Relaxed crystal structures

Y5Sn3 (P63/mcm), relaxed in PBE:
{"group": "P6_3/mcm", "cell": {"a": 8.974, "c": 6.581}, "sites": [["Y", "4d", "1/3", "2/3", 0], ["Y", "6g", 0.2392, 0, 0.25], ["Sn", "6g", 0.6051, 0, 0.25]]}

Y5Sb3 (P63/mcm), relaxed in PBE:
{"group": "P6_3/mcm", "cell": {"a": 8.988, "c": 6.328}, "sites": [["Y", "4d", "1/3", "2/3", 0], ["Y", "6g", 0.2477, 0, 0.25], ["Sb", "6g", 0.6117, 0, 0.25]]}

Sr5Sb3 (P63/mcm), relaxed in PBE:
{"group": "P6_3/mcm", "cell": {"a": 9.585, "c": 7.461}, "sites": [["Sr", "4d", "1/3", "2/3", 0], ["Sr", "6g", 0.2537, 0, 0.25], ["Sb", "6g", 0.6098, 0, 0.25]]}

La3Sb2Te3 (P63/mcm), relaxed in PBE:
{"group": "P6_3/mcm", "cell": {"a": 9.786, "c": 6.263}, "sites": [["Sb", "4d", "1/3", "2/3", 0], ["Te", "6g", 0.2753, 0, 0.25], ["La", "6g", 0.6245, 0, 0.25]]}

Sr3La2Sb3 (P63/mcm), relaxed in PBE:
{"group": "P6_3/mcm", "cell": {"a": 9.619, "c": 7.049}, "sites": [["La", "4d", "1/3", "2/3", 0], ["Sr", "6g", 0.2512, 0, 0.25], ["Sb", "6g", 0.6079, 0, 0.25]]}

Sr2La3Sb3 (P63/mcm), relaxed in PBE:
{"group": "P6_3/mcm", "cell": {"a": 9.563, "c": 6.888}, "sites": [["Sr", "4d", "1/3", "2/3", 0], ["La", "6g", 0.2478, 0, 0.25], ["Sb", "6g", 0.6148, 0, 0.25]]}

La5Bi3 (P63/mcm), relaxed in PBE:
{"group": "P6_3/mcm", "cell": {"a": 9.747, "c": 6.736}, "sites": [["La", "4d", "1/3", "2/3", 0], ["La", "6g", 0.2519, 0, 0.25], ["Bi", "6g", 0.6154, 0, 0.25]]}

Sm3Bi2Te3 (P63/mcm), relaxed in PBE:
{"group": "P6_3/mcm", "cell": {"a": 9.684, "c": 6.211}, "sites": [["Bi", "4d", "1/3", "2/3", 0], ["Te", "6g", 0.2758, 0, 0.25], ["Sm", "6g", 0.6271, 0, 0.25]]}

Ba3Ca2Sb3 (P63/mcm), relaxed in PBE:
{"group": "P6_3/mcm", "cell": {"a": 9.797, "c": 7.32}, "sites": [["Ca", "4d", "1/3", "2/3", 0], ["Ba", "6g", 0.2568, 0, 0.25], ["Sb", "6g", 0.6054, 0, 0.25]]}

Ba2Ca3Sb3 (P63/mcm), relaxed in PBE:
{"group": "P6_3/mcm", "cell": {"a": 9.443, "c": 7.737}, "sites": [["Ba", "4d", "1/3", "2/3", 0], ["Ca", "6g", 0.2511, 0, 0.25], ["Sb", "6g", 0.6215, 0, 0.25]]}

Nd5Sb3 (P63/mcm), relaxed in PBE:
{"group": "P6_3/mcm", "cell": {"a": 9.342, "c": 6.52}, "sites": [["Nd", "4d", "1/3", "2/3", 0], ["Nd", "6g", 0.2505, 0, 0.25], ["Sb", "6g", 0.6139, 0, 0.25]]}

La3Nd2Sb3 (P63/mcm), relaxed in PBE:
{"group": "P6_3/mcm", "cell": {"a": 9.48, "c": 6.614}, "sites": [["Nd", "4d", "1/3", "2/3", 0], ["La", "6g", 0.2535, 0, 0.25], ["Sb", "6g", 0.6126, 0, 0.25]]}
